Relaxed structures from a DFT study of one triplet O2 molecule in organosilicate glass (SiCOH) with one methyl group to three Si (modelled as Si30C10O55H30)

They can include metastable forms, forms that only their symmetry keeps from distorting, and reference structures, such as a clean host or a free molecule. Many lattices were held, and may come from another functional. Learned potentials proposed many of the starting structures, and made any amorphous part.

A cell of the film with one added O2 (10 C, 30 H, 57 O and 30 Si atoms, net moment 2 μB), relaxed in r2SCAN+rVV10:
127
Lattice="11.9512 -0.0943 0.067 -0.0942 12.1278 0.0674 0.0664 0.0679 11.9111" pbc="T T T"
O 2.625 5.835 0.122
Si 2.778 2.344 0.199
Si 9.553 11.71 0.296
O 2.998 10.617 0.405
O 5.288 8.481 0.542
O 8.783 3.574 0.615
Si 8.398 5.161 0.632
C 7.876 11.028 0.589
O 3.497 1.038 0.835
O 9.774 6.033 0.821
H 7.925 9.986 0.921
O 1.862 2.998 1.341
O 0.372 6.82 1.273
H 7.328 11.606 1.338
O 11.568 4.254 1.481
O 4.693 8.046 1.52
Si 2.779 11.777 1.51
O 10.532 11.5 1.594
Si 11.072 5.765 1.741
O 1.179 11.994 1.688
H 6.284 5.002 1.84
C 7.248 5.49 2.023
O 11.552 1.77 2.108
Si 0.481 3.203 2.121
H 7.066 6.563 2.142
Si 11.794 0.188 2.282
H 7.658 5.107 2.964
H 4.607 11.061 3.001
H 4.297 2.533 3.058
H 9.77 8.578 3.055
C 3.526 11.214 3.088
H 5.318 1.101 3.239
O 10.651 5.935 3.294
H 3.076 10.244 3.331
H 11.499 8.474 3.412
H 8.667 10.951 3.352
H 6.008 2.709 3.469
C 5.115 2.095 3.64
O 0.852 3.58 3.639
H 10.668 10.016 3.557
C 10.56 8.947 3.717
H 5.462 5.954 3.808
H 8.108 0.359 3.879
H 3.326 11.892 3.922
O 11.68 12.013 3.934
H 7.052 11.005 4.073
C 8.069 11.409 4.142
H 4.776 7.297 4.721
O 2.712 5.034 4.778
C 5.234 6.307 4.816
Si 10.571 5.657 4.887
Si 1.268 4.343 4.995
O 10.791 2.012 5.158
O 9.629 4.371 5.207
Si 11.413 0.518 5.307
Si 4.751 2.133 5.441
O 0.125 5.434 5.351
H 6.177 6.411 5.362
Si 10.199 8.574 5.478
O 9.944 6.957 5.622
Si 4.089 5.153 5.655
O 3.305 1.476 5.842
Si 8.742 11.067 5.827
O 8.306 2.193 5.931
O 4.751 3.691 5.901
Si 9.738 2.942 5.967
O 8.913 9.447 6.035
O 0.812 0.692 6.121
O 10.23 11.695 6.069
O 1.395 3.281 6.21
O 5.861 1.304 6.282
H 4.454 8.973 6.409
O 11.493 8.962 6.383
Si 1.906 1.789 6.588
Si 7.363 1.248 6.868
O 7.769 11.822 6.905
H 4.288 10.626 7.022
O 3.697 5.703 7.12
C 4.455 9.584 7.317
O 10.243 3.13 7.488
Si 0.067 9.153 7.828
O 1.68 9.208 7.787
H 5.449 9.515 7.769
O 1.272 5.969 8.13
H 5.857 6.695 8.096
O 2.065 1.704 8.196
H 7.621 6.564 8.262
O 7.433 1.84 8.355
Si 2.859 6.007 8.44
Si 3.146 9.035 8.475
O 11.433 10.369 8.635
O 11.491 7.782 8.745
C 6.685 6.732 8.808
O 10.753 5.274 8.947
H 5.083 0.51 9.02
Si 10.676 3.656 8.951
O 3.29 7.48 8.955
Si 0.025 6.398 9.082
H 4.141 1.983 9.231
H 6.728 7.738 9.237
O 0.205 3.225 9.276
Si 1.088 1.893 9.48
O 6.37 3.988 9.505
O 0.07 0.655 9.59
C 4.978 1.412 9.633
Si 6.539 2.368 9.616
O 3.189 4.938 9.607
O 3.204 9.896 9.852
O 9.616 3.163 10.043
Si 11.614 11.139 10.037
Si 6.519 5.484 10.141
H 4.733 1.084 10.646
O 0.526 6.405 10.62
O 1.966 1.992 10.822
O 0.868 10.6 10.832
O 10.265 11.036 10.912
O 7.413 2.069 10.96
Si 3.75 5.059 11.129
O 7.821 5.608 11.106
O 5.207 5.75 11.102
Si 2.271 9.889 11.171
Si 8.914 2.532 11.354
H 7.368 11.125 11.568
O 3.92 3.551 11.71
O 1.97 8.392 11.684
O 9.721 1.248 11.866
Si 1.414 6.901 11.877

A cell of the film with one added O2 (10 C, 30 H, 57 O and 30 Si atoms, net moment 2 μB), relaxed in r2SCAN+rVV10:
127
Lattice="11.9512 -0.0943 0.067 -0.0942 12.1278 0.0674 0.0664 0.0679 11.9111" pbc="T T T"
O 2.618 5.843 0.112
Si 2.781 2.351 0.191
Si 9.556 11.713 0.29
O 3.005 10.618 0.404
O 8.789 3.573 0.608
Si 8.394 5.156 0.628
C 7.875 11.042 0.584
O 3.504 1.045 0.82
O 9.765 6.033 0.829
H 7.915 9.999 0.914
O 1.865 2.998 1.337
O 0.364 6.828 1.257
H 7.335 11.624 1.336
O 11.573 4.258 1.472
Si 2.783 11.787 1.501
O 10.534 11.504 1.588
Si 11.073 5.767 1.737
O 1.183 12.005 1.67
H 6.303 4.912 1.855
C 7.231 5.473 2.01
O 11.551 1.773 2.104
Si 0.482 3.205 2.114
H 6.976 6.535 2.077
Si 11.799 0.191 2.272
H 7.667 5.163 2.966
H 4.611 11.107 3.007
H 4.291 2.579 3.082
H 9.692 8.593 3.075
C 3.528 11.245 3.086
H 5.311 1.141 3.224
O 10.671 5.937 3.294
H 3.089 10.274 3.338
H 11.432 8.477 3.361
H 8.631 10.945 3.357
H 6.004 2.741 3.494
H 10.619 10.023 3.549
O 0.852 3.581 3.632
C 5.11 2.124 3.651
C 10.511 8.954 3.708
H 5.483 5.903 3.815
H 8.092 0.354 3.899
O 1.846 7.82 3.873
H 3.314 11.929 3.912
O 11.693 12.007 3.923
H 7.026 11.008 4.101
C 8.048 11.403 4.157
O 2.74 4.995 4.776
C 5.282 6.249 4.83
H 4.872 7.261 4.761
Si 10.594 5.655 4.887
Si 1.283 4.329 4.991
O 2.241 8.072 5.005
O 10.797 1.999 5.153
O 9.653 4.366 5.201
Si 11.419 0.506 5.298
O 0.151 5.434 5.349
H 6.235 6.299 5.367
Si 4.754 2.119 5.454
Si 10.198 8.574 5.476
O 9.967 6.953 5.625
Si 4.106 5.128 5.669
O 3.31 1.453 5.848
Si 8.743 11.058 5.833
O 8.313 2.193 5.926
Si 9.749 2.936 5.961
O 4.752 3.665 5.955
O 8.911 9.437 6.049
O 0.815 0.675 6.118
O 10.236 11.679 6.052
O 1.396 3.262 6.202
O 5.873 1.278 6.271
H 4.466 8.973 6.41
O 11.499 8.975 6.367
Si 1.908 1.772 6.586
Si 7.373 1.246 6.866
O 7.789 11.823 6.92
H 4.282 10.631 7.005
O 3.697 5.714 7.114
C 4.456 9.593 7.312
O 10.252 3.125 7.482
Si 0.065 9.164 7.817
O 1.678 9.224 7.789
H 5.448 9.538 7.772
O 1.271 5.978 8.116
H 5.866 6.698 8.087
O 2.061 1.696 8.195
O 7.431 1.851 8.348
H 7.629 6.56 8.255
Si 2.857 6.017 8.432
Si 3.146 9.046 8.47
O 11.429 10.377 8.628
O 11.485 7.788 8.724
C 6.694 6.734 8.799
Si 10.68 3.66 8.943
O 10.753 5.278 8.932
O 3.287 7.489 8.946
H 5.064 0.537 8.987
Si 0.022 6.407 9.066
H 4.137 2.012 9.246
H 6.741 7.742 9.224
O 0.209 3.233 9.27
Si 1.085 1.897 9.477
O 6.367 3.994 9.502
O 0.06 0.664 9.588
C 4.974 1.424 9.624
Si 6.539 2.375 9.61
O 3.185 4.947 9.6
O 3.212 9.903 9.849
O 9.618 3.169 10.034
Si 11.614 11.145 10.032
Si 6.519 5.491 10.136
H 4.739 1.074 10.632
O 0.523 6.418 10.604
O 1.965 1.998 10.817
O 0.877 10.614 10.82
O 10.268 11.032 10.909
O 7.415 2.073 10.952
Si 3.747 5.071 11.121
O 7.82 5.607 11.102
O 5.204 5.765 11.092
Si 2.276 9.897 11.167
Si 8.918 2.534 11.344
H 7.366 11.148 11.565
O 3.919 3.563 11.703
O 1.964 8.402 11.675
O 9.727 1.25 11.852
Si 1.408 6.91 11.864

A cell of the film with one added O2 (10 C, 30 H, 57 O and 30 Si atoms, net moment 2 μB), relaxed in r2SCAN+rVV10:
127
Lattice="11.9512 -0.0943 0.067 -0.0942 12.1278 0.0674 0.0664 0.0679 11.9111" pbc="T T T"
O 2.622 5.84 0.115
Si 2.783 2.346 0.185
Si 9.557 11.71 0.286
O 3.006 10.603 0.418
O 8.79 3.57 0.607
Si 8.393 5.154 0.626
C 7.876 11.036 0.571
O 3.504 1.037 0.81
O 9.763 6.031 0.828
H 7.917 9.991 0.896
O 1.864 2.99 1.331
O 0.362 6.827 1.255
H 7.333 11.613 1.325
O 11.576 4.258 1.465
Si 2.774 11.786 1.498
O 10.524 11.506 1.593
O 1.171 12.009 1.644
Si 11.072 5.765 1.733
H 6.297 4.915 1.847
C 7.226 5.474 2.004
O 11.546 1.776 2.104
Si 0.483 3.205 2.109
H 6.973 6.538 2.066
Si 11.795 0.194 2.266
H 7.657 5.167 2.963
O 2.745 7.61 2.954
H 4.565 11.085 3.044
H 4.307 2.561 3.067
H 9.745 8.58 3.062
C 3.489 11.275 3.107
H 5.334 1.129 3.222
O 10.673 5.934 3.291
H 11.48 8.476 3.387
H 3.003 10.339 3.402
H 8.639 10.928 3.35
H 6.017 2.735 3.486
H 10.653 10.017 3.55
C 5.126 2.114 3.642
O 0.859 3.586 3.625
C 10.548 8.948 3.71
H 5.439 5.96 3.798
H 8.111 0.346 3.881
O 2.058 7.902 3.925
H 3.301 12.004 3.899
O 11.706 12.01 3.917
H 7.035 11.008 4.094
C 8.059 11.397 4.147
O 2.744 5.001 4.774
C 5.284 6.26 4.837
H 4.899 7.283 4.83
Si 10.597 5.653 4.884
Si 1.288 4.332 4.986
O 10.805 1.998 5.15
O 9.658 4.364 5.198
Si 11.429 0.505 5.292
O 0.155 5.434 5.344
H 6.256 6.263 5.341
Si 4.764 2.117 5.445
Si 10.211 8.57 5.475
O 9.969 6.951 5.621
Si 4.111 5.127 5.666
O 3.318 1.457 5.84
Si 8.753 11.055 5.824
O 8.319 2.189 5.92
O 4.763 3.665 5.937
Si 9.754 2.933 5.957
O 8.923 9.435 6.04
O 10.246 11.677 6.044
O 0.824 0.675 6.112
O 1.403 3.263 6.195
O 5.879 1.276 6.267
H 4.413 9.002 6.378
O 11.508 8.966 6.373
Si 1.916 1.773 6.579
Si 7.38 1.242 6.861
O 7.797 11.82 6.912
H 4.292 10.643 7.03
O 3.703 5.699 7.117
C 4.45 9.592 7.299
O 10.253 3.122 7.479
H 5.454 9.497 7.724
Si 0.073 9.159 7.822
O 1.686 9.218 7.793
O 1.278 5.977 8.117
H 5.872 6.69 8.079
O 2.068 1.696 8.188
O 7.438 1.847 8.342
H 7.634 6.559 8.255
Si 2.863 6.011 8.432
Si 3.155 9.041 8.471
O 11.436 10.374 8.629
O 11.493 7.786 8.734
C 6.696 6.73 8.795
Si 10.684 3.657 8.938
O 10.757 5.276 8.926
O 3.299 7.483 8.943
H 5.072 0.53 8.985
Si 0.028 6.401 9.067
H 4.142 2.004 9.24
H 6.737 7.738 9.219
O 0.214 3.233 9.262
Si 1.091 1.897 9.469
O 6.368 3.991 9.495
O 0.065 0.664 9.582
C 4.98 1.419 9.619
Si 6.543 2.372 9.604
O 3.188 4.943 9.603
O 3.226 9.895 9.854
O 9.625 3.169 10.033
Si 11.624 11.145 10.03
Si 6.521 5.487 10.131
H 4.745 1.071 10.628
O 0.526 6.402 10.606
O 1.971 1.999 10.808
O 0.893 10.62 10.815
O 7.419 2.073 10.946
O 10.28 11.029 10.911
Si 3.751 5.067 11.123
O 7.823 5.601 11.097
O 5.208 5.76 11.091
Si 2.284 9.891 11.168
Si 8.921 2.533 11.341
H 7.369 11.146 11.55
O 3.923 3.559 11.705
O 1.96 8.396 11.666
O 9.728 1.247 11.848
Si 1.41 6.904 11.864

A cell of the film with one added O2 (10 C, 30 H, 57 O and 30 Si atoms, net moment 2 μB), relaxed in r2SCAN+rVV10:
127
Lattice="11.9512 -0.0943 0.067 -0.0942 12.1278 0.0674 0.0664 0.0679 11.9111" pbc="T T T"
O 2.622 5.853 0.124
Si 2.772 2.354 0.199
Si 9.572 11.736 0.305
O 3.006 10.623 0.411
O 8.761 3.588 0.61
Si 8.378 5.175 0.609
C 7.882 11.085 0.596
O 3.494 1.051 0.838
O 9.757 6.042 0.809
H 7.907 10.029 0.885
O 1.848 3.007 1.336
O 0.358 6.818 1.274
H 7.369 11.649 1.379
O 11.546 4.253 1.464
Si 2.784 11.787 1.515
O 10.543 11.502 1.603
Si 11.053 5.765 1.731
O 1.186 12.002 1.696
H 6.281 4.956 1.833
C 7.211 5.517 1.982
H 6.959 6.581 2.032
O 11.548 1.772 2.122
Si 0.466 3.213 2.114
Si 11.801 0.193 2.294
H 7.644 5.219 2.943
H 4.329 2.538 3.046
H 9.796 8.593 3.046
H 4.612 11.078 3.011
C 3.532 11.233 3.095
H 5.342 1.102 3.243
O 10.631 5.93 3.284
H 3.078 10.267 3.348
H 8.706 10.967 3.335
H 11.52 8.458 3.421
H 6.035 2.708 3.48
C 5.137 2.097 3.639
O 0.833 3.605 3.629
H 10.714 10.014 3.562
C 10.585 8.946 3.717
H 5.465 5.973 3.819
H 8.172 0.386 3.858
H 3.333 11.919 3.923
O 11.689 12.017 3.946
H 7.083 11.054 4.034
C 8.107 11.435 4.118
H 4.759 7.312 4.724
O 2.707 5.043 4.762
C 5.223 6.326 4.824
Si 10.562 5.662 4.88
Si 1.261 4.36 4.984
O 10.785 2.011 5.167
O 9.628 4.373 5.207
Si 11.416 0.522 5.318
O 0.12 5.454 5.343
Si 4.753 2.143 5.436
H 6.16 6.437 5.379
Si 10.199 8.577 5.473
Si 4.079 5.161 5.648
O 9.933 6.962 5.614
O 3.301 1.494 5.829
Si 8.749 11.076 5.81
O 8.3 2.203 5.941
O 4.752 3.703 5.886
Si 9.734 2.947 5.973
O 8.907 9.453 6.011
O 0.813 0.704 6.134
O 10.237 11.694 6.081
O 1.387 3.295 6.196
O 5.853 1.316 6.292
H 4.467 8.984 6.417
O 11.481 8.963 6.394
Si 1.907 1.809 6.583
Si 7.358 1.248 6.869
O 7.761 11.822 6.878
H 4.276 10.637 7.024
O 3.671 5.691 7.115
C 4.454 9.598 7.324
O 10.241 3.143 7.492
Si 0.064 9.163 7.835
O 1.678 9.216 7.788
H 5.446 9.544 7.782
H 5.862 6.441 7.978
O 1.257 5.98 8.13
O 2.076 1.74 8.192
H 7.61 6.583 8.271
O 7.433 1.815 8.364
Si 2.844 6.01 8.438
Si 3.144 9.04 8.476
O 11.439 10.384 8.639
C 6.62 6.638 8.739
O 11.488 7.798 8.76
O 3.287 7.481 8.945
Si 10.673 3.67 8.954
O 10.741 5.288 8.952
H 5.151 0.396 9.111
Si 0.015 6.41 9.088
H 6.475 7.658 9.105
H 4.165 1.854 9.216
O 8.7 9.152 9.204
O 0.205 3.247 9.277
O 7.752 9.915 9.332
Si 1.094 1.917 9.474
O 6.345 3.931 9.546
O 0.077 0.676 9.569
Si 6.545 2.315 9.64
O 3.172 4.945 9.611
C 5.004 1.326 9.672
O 3.205 9.891 9.859
O 9.614 3.173 10.046
Si 11.625 11.164 10.036
Si 6.501 5.448 10.126
O 0.521 6.41 10.624
H 4.739 1.046 10.693
O 1.968 2.001 10.818
O 0.882 10.633 10.833
O 10.279 11.066 10.916
O 7.441 2.023 10.97
Si 3.74 5.07 11.13
O 7.814 5.611 11.072
O 5.201 5.752 11.093
Si 2.272 9.899 11.178
Si 8.926 2.536 11.361
H 7.359 11.24 11.59
O 3.912 3.563 11.714
O 1.945 8.409 11.693
O 9.765 1.277 11.886
Si 1.404 6.911 11.882

A cell of the film with one added O2 (10 C, 30 H, 57 O and 30 Si atoms, net moment 2 μB), relaxed in r2SCAN+rVV10:
127
Lattice="11.9512 -0.0943 0.067 -0.0942 12.1278 0.0674 0.0664 0.0679 11.9111" pbc="T T T"
O 2.6 5.762 0.14
Si 2.778 2.287 0.16
Si 9.521 11.701 0.215
O 2.971 10.556 0.369
O 8.848 3.557 0.538
C 7.833 11.048 0.507
Si 8.43 5.131 0.636
O 3.5 0.973 0.776
O 9.785 6.027 0.832
H 7.863 10.002 0.828
O 0.375 6.844 1.209
O 1.858 2.919 1.311
H 7.304 11.63 1.268
O 11.616 4.264 1.442
Si 2.724 11.737 1.446
O 10.47 11.52 1.539
O 1.121 12.002 1.534
Si 11.108 5.769 1.716
H 6.357 4.83 1.885
O 11.521 1.774 2.089
Si 0.487 3.187 2.092
C 7.29 5.379 2.052
Si 11.763 0.184 2.202
H 7.042 6.439 2.167
H 4.304 2.46 2.974
H 7.735 5.027 2.99
H 9.695 8.536 3.041
H 4.446 10.986 3.043
C 3.372 11.195 3.075
H 5.282 1 3.171
O 10.733 5.947 3.275
H 2.86 10.263 3.339
H 6.025 2.59 3.359
H 11.435 8.498 3.354
H 8.538 10.869 3.357
H 10.553 10.01 3.512
C 5.116 2.007 3.553
O 0.869 3.582 3.604
H 5.38 5.995 3.71
C 10.487 8.938 3.681
O 11.713 11.955 3.844
H 8.073 0.316 3.875
H 3.174 11.917 3.872
H 6.967 11.008 4.161
C 8.002 11.371 4.165
H 4.593 7.286 4.614
C 5.159 6.353 4.718
O 2.717 5.019 4.782
Si 10.612 5.639 4.858
Si 1.282 4.314 4.98
O 10.838 1.952 5.063
O 9.698 4.32 5.11
Si 11.451 0.458 5.221
H 6.104 6.572 5.221
Si 4.782 2.097 5.357
O 0.15 5.411 5.36
Si 10.182 8.55 5.45
Si 4.123 5.133 5.607
O 9.947 6.926 5.587
O 3.344 1.452 5.804
O 8.358 2.167 5.843
O 4.802 3.667 5.771
Si 8.748 11.049 5.825
Si 9.801 2.893 5.875
O 0.854 0.629 6.029
O 8.912 9.426 6.049
O 10.26 11.647 5.987
O 5.909 1.281 6.192
O 1.404 3.223 6.169
O 11.5 8.927 6.324
H 4.522 9.018 6.358
Si 1.929 1.733 6.532
O 7.285 4.978 6.705
Si 7.4 1.273 6.811
H 4.27 10.672 6.939
O 7.833 11.853 6.927
O 3.807 5.627 7.112
C 4.476 9.643 7.256
O 10.321 3.06 7.395
O 8.242 5.135 7.451
O 1.703 9.217 7.702
H 5.461 9.624 7.731
Si 0.092 9.123 7.764
O 2.067 1.62 8.14
O 1.364 5.924 8.084
H 5.91 6.865 8.182
O 7.426 1.969 8.256
Si 2.948 5.995 8.404
Si 3.168 9.056 8.396
O 11.425 10.317 8.584
H 7.572 7.191 8.714
O 11.566 7.734 8.681
H 4.988 0.758 8.78
O 10.831 5.228 8.832
Si 10.721 3.613 8.857
O 3.342 7.498 8.853
Si 0.096 6.347 9.01
C 6.552 6.999 9.056
H 4.118 2.217 9.239
O 0.228 3.159 9.223
Si 1.103 1.824 9.431
C 4.954 1.573 9.51
Si 6.539 2.492 9.527
O 6.385 4.12 9.467
O 0.09 0.585 9.565
O 3.275 4.974 9.613
H 6.204 7.885 9.599
O 3.203 9.901 9.787
O 9.628 3.169 9.939
Si 11.607 11.072 9.996
Si 6.504 5.571 10.213
H 4.755 1.127 10.488
O 0.553 6.34 10.564
O 1.984 1.948 10.768
O 0.844 10.497 10.788
O 7.404 2.143 10.865
O 10.251 10.986 10.863
O 7.835 5.64 11.138
Si 2.275 9.835 11.109
Si 3.764 5.027 11.162
O 5.217 5.719 11.231
Si 8.927 2.542 11.251
H 7.319 11.169 11.492
O 2.033 8.317 11.581
O 9.705 1.228 11.732
O 3.918 3.502 11.694
Si 1.425 6.855 11.825

A cell of the film with one added O2 (10 C, 30 H, 57 O and 30 Si atoms, net moment 2 μB), relaxed in r2SCAN+rVV10:
127
Lattice="11.9512 -0.0943 0.067 -0.0942 12.1278 0.0674 0.0664 0.0679 11.9111" pbc="T T T"
Si 2.78 2.413 0.216
O 2.633 5.903 0.151
Si 9.534 11.769 0.296
O 3.006 10.674 0.432
O 8.842 3.671 0.545
Si 8.42 5.244 0.616
C 7.851 11.097 0.58
O 3.492 1.104 0.854
O 9.78 6.125 0.868
H 7.898 10.049 0.891
O 1.852 3.068 1.347
O 0.383 6.885 1.304
H 7.307 11.663 1.341
O 11.56 4.325 1.521
Si 2.759 11.846 1.521
O 10.493 11.572 1.611
O 1.152 12.059 1.642
Si 11.08 5.84 1.783
H 6.354 4.879 1.857
C 7.235 5.517 1.99
H 6.895 6.557 2.01
O 11.539 1.832 2.109
Si 0.474 3.261 2.136
Si 11.78 0.248 2.272
O 8.428 1.653 2.615
H 7.69 5.285 2.958
O 8.567 2.749 3.138
H 4.549 11.177 3.079
C 3.464 11.312 3.127
H 5.268 1.239 3.236
H 4.164 2.618 3.173
H 9.648 8.613 3.163
O 10.679 6.007 3.342
H 11.396 8.589 3.432
H 3.019 10.341 3.376
H 8.456 10.994 3.438
H 5.876 2.869 3.539
H 10.505 10.091 3.623
C 5.026 2.195 3.702
O 0.861 3.61 3.657
C 10.453 9.017 3.787
O 11.802 -0.068 3.853
H 5.537 5.77 3.87
H 3.229 12 3.943
H 7.446 0.043 4.098
H 6.997 10.443 4.275
C 7.805 11.185 4.294
H 4.927 7.188 4.723
O 2.732 5.026 4.833
Si 10.595 5.692 4.93
C 5.319 6.174 4.86
Si 1.28 4.343 5.028
O 10.785 2.038 5.151
O 9.634 4.411 5.221
Si 11.386 0.536 5.29
O 0.142 5.437 5.394
H 6.259 6.239 5.418
Si 4.715 2.118 5.513
Si 10.199 8.608 5.56
Si 4.099 5.126 5.729
O 9.986 6.984 5.691
O 3.287 1.411 5.899
Si 8.681 11.038 5.913
O 8.317 2.212 5.966
Si 9.744 2.974 5.969
O 10.166 11.709 5.978
O 4.681 3.646 6.067
O 0.759 0.684 6.151
O 1.399 3.257 6.221
O 8.929 9.44 6.207
O 5.876 1.285 6.281
H 4.477 9.006 6.444
O 11.528 9.012 6.406
Si 1.878 1.76 6.616
Si 7.367 1.281 6.908
H 4.291 10.672 7.016
O 7.794 11.861 7.018
O 3.714 5.779 7.152
C 4.472 9.64 7.337
O 10.286 3.181 7.472
O 1.7 9.282 7.822
H 5.466 9.594 7.791
Si 0.087 9.219 7.857
H 5.843 6.794 8.112
O 2.034 1.69 8.224
O 1.289 6.032 8.16
H 7.607 6.69 8.282
O 7.401 1.927 8.37
Si 2.874 6.075 8.473
Si 3.166 9.102 8.504
O 11.441 10.439 8.649
C 6.668 6.842 8.826
O 11.512 7.849 8.778
Si 10.696 3.712 8.937
H 4.998 0.692 8.962
O 10.769 5.331 8.954
O 3.303 7.547 8.987
Si 0.037 6.458 9.108
H 4.107 2.169 9.311
O 0.219 3.283 9.284
H 6.695 7.848 9.256
Si 1.077 1.938 9.51
O 6.384 4.095 9.516
C 4.941 1.549 9.641
Si 6.522 2.473 9.63
O 3.209 5.006 9.639
O 11.99 0.626 9.721
O 3.229 9.961 9.882
O 9.61 3.198 9.991
Si 11.611 11.192 10.066
Si 6.526 5.589 10.156
H 4.723 1.157 10.637
O 0.528 6.456 10.65
O 1.974 2.061 10.836
O 0.883 10.659 10.839
O 10.263 11.061 10.939
O 7.4 2.161 10.969
O 7.845 5.725 11.098
O 5.221 5.828 11.137
Si 3.765 5.132 11.163
Si 2.283 9.95 11.193
Si 8.921 2.597 11.319
H 7.343 11.215 11.561
O 3.929 3.622 11.743
O 1.97 8.454 11.699
O 9.714 1.302 11.829
Si 1.418 6.963 11.903

A cell of the film (10 C, 30 H, 55 O and 30 Si atoms), relaxed in r2SCAN+rVV10:
125
Lattice="11.9512 -0.0943 0.067 -0.0942 12.1278 0.0674 0.0664 0.0679 11.9111" pbc="T T T"
O 2.612 5.836 0.147
Si 2.775 2.343 0.197
Si 9.554 11.719 0.28
O 2.995 10.609 0.412
C 7.868 11.05 0.549
O 8.798 3.573 0.621
Si 8.386 5.152 0.647
O 3.491 1.034 0.832
O 9.75 6.042 0.839
H 7.906 10.006 0.876
O 1.843 2.986 1.331
O 0.351 6.839 1.267
H 7.32 11.63 1.298
O 11.566 4.271 1.468
Si 2.748 11.781 1.502
O 10.502 11.516 1.601
O 1.145 12.02 1.627
Si 11.06 5.776 1.742
H 6.299 4.893 1.884
C 7.226 5.456 2.037
O 11.525 1.788 2.115
Si 0.468 3.214 2.113
H 6.969 6.518 2.107
Si 11.777 0.205 2.267
H 4.368 2.425 3.013
H 7.666 5.145 2.991
H 9.778 8.583 3.061
H 4.498 11.014 3.064
C 3.426 11.226 3.113
H 5.37 0.99 3.27
O 10.654 5.938 3.299
H 11.508 8.482 3.415
H 2.915 10.291 3.371
H 8.652 10.945 3.357
H 6.072 2.6 3.453
C 5.169 2.001 3.628
O 0.849 3.603 3.626
H 10.674 10.022 3.562
C 10.568 8.953 3.722
H 5.476 6.032 3.844
H 8.111 0.359 3.888
H 3.239 11.937 3.923
O 11.7 12.021 3.918
H 7.046 11.013 4.097
C 8.067 11.409 4.153
O 2.723 5.043 4.768
H 4.745 7.333 4.783
Si 10.579 5.662 4.892
C 5.226 6.353 4.857
Si 1.277 4.355 4.984
O 10.8 2.012 5.152
O 9.643 4.373 5.211
Si 11.43 0.521 5.294
Si 4.779 2.114 5.42
O 0.137 5.447 5.351
H 6.159 6.465 5.419
Si 10.21 8.577 5.483
Si 4.101 5.145 5.645
O 9.951 6.961 5.626
O 3.324 1.49 5.835
O 4.799 3.689 5.811
Si 8.757 11.07 5.832
O 8.316 2.196 5.935
Si 9.751 2.942 5.966
O 8.926 9.45 6.045
O 0.831 0.696 6.105
O 10.251 11.692 6.054
O 1.403 3.286 6.192
O 5.874 1.303 6.3
H 4.47 9.016 6.395
O 11.508 8.957 6.384
Si 1.92 1.798 6.575
Si 7.379 1.253 6.879
O 7.796 11.83 6.919
H 4.278 10.658 7.029
O 3.702 5.606 7.138
C 4.462 9.615 7.311
O 10.258 3.125 7.487
Si 0.078 9.159 7.83
O 1.692 9.216 7.795
H 5.458 9.556 7.761
O 1.279 5.979 8.125
H 5.862 6.701 8.107
O 2.071 1.718 8.184
H 7.624 6.568 8.282
O 7.444 1.852 8.363
Si 2.866 5.99 8.437
Si 3.165 9.034 8.466
O 11.438 10.379 8.624
C 6.686 6.737 8.823
O 11.504 7.793 8.755
Si 10.684 3.664 8.946
O 10.759 5.282 8.929
O 3.324 7.47 8.906
H 5.066 0.541 8.987
Si 0.032 6.403 9.079
H 4.14 2.011 9.272
O 0.211 3.236 9.277
H 6.727 7.743 9.251
Si 1.097 1.903 9.47
O 6.357 3.995 9.51
O 0.078 0.664 9.577
C 4.981 1.419 9.636
Si 6.542 2.377 9.62
O 3.168 4.945 9.634
O 3.234 9.871 9.858
O 9.617 3.187 10.039
Si 11.629 11.147 10.027
Si 6.508 5.488 10.153
H 4.755 1.058 10.641
O 0.526 6.394 10.619
O 1.98 1.996 10.808
O 0.895 10.608 10.803
O 10.288 11.036 10.913
O 7.418 2.085 10.964
O 7.805 5.598 11.124
O 5.194 5.762 11.111
Si 3.739 5.066 11.15
Si 2.284 9.883 11.165
Si 8.923 2.544 11.348
H 7.37 11.159 11.523
O 3.918 3.558 11.729
O 1.961 8.39 11.672
O 9.737 1.255 11.837
Si 1.403 6.902 11.88
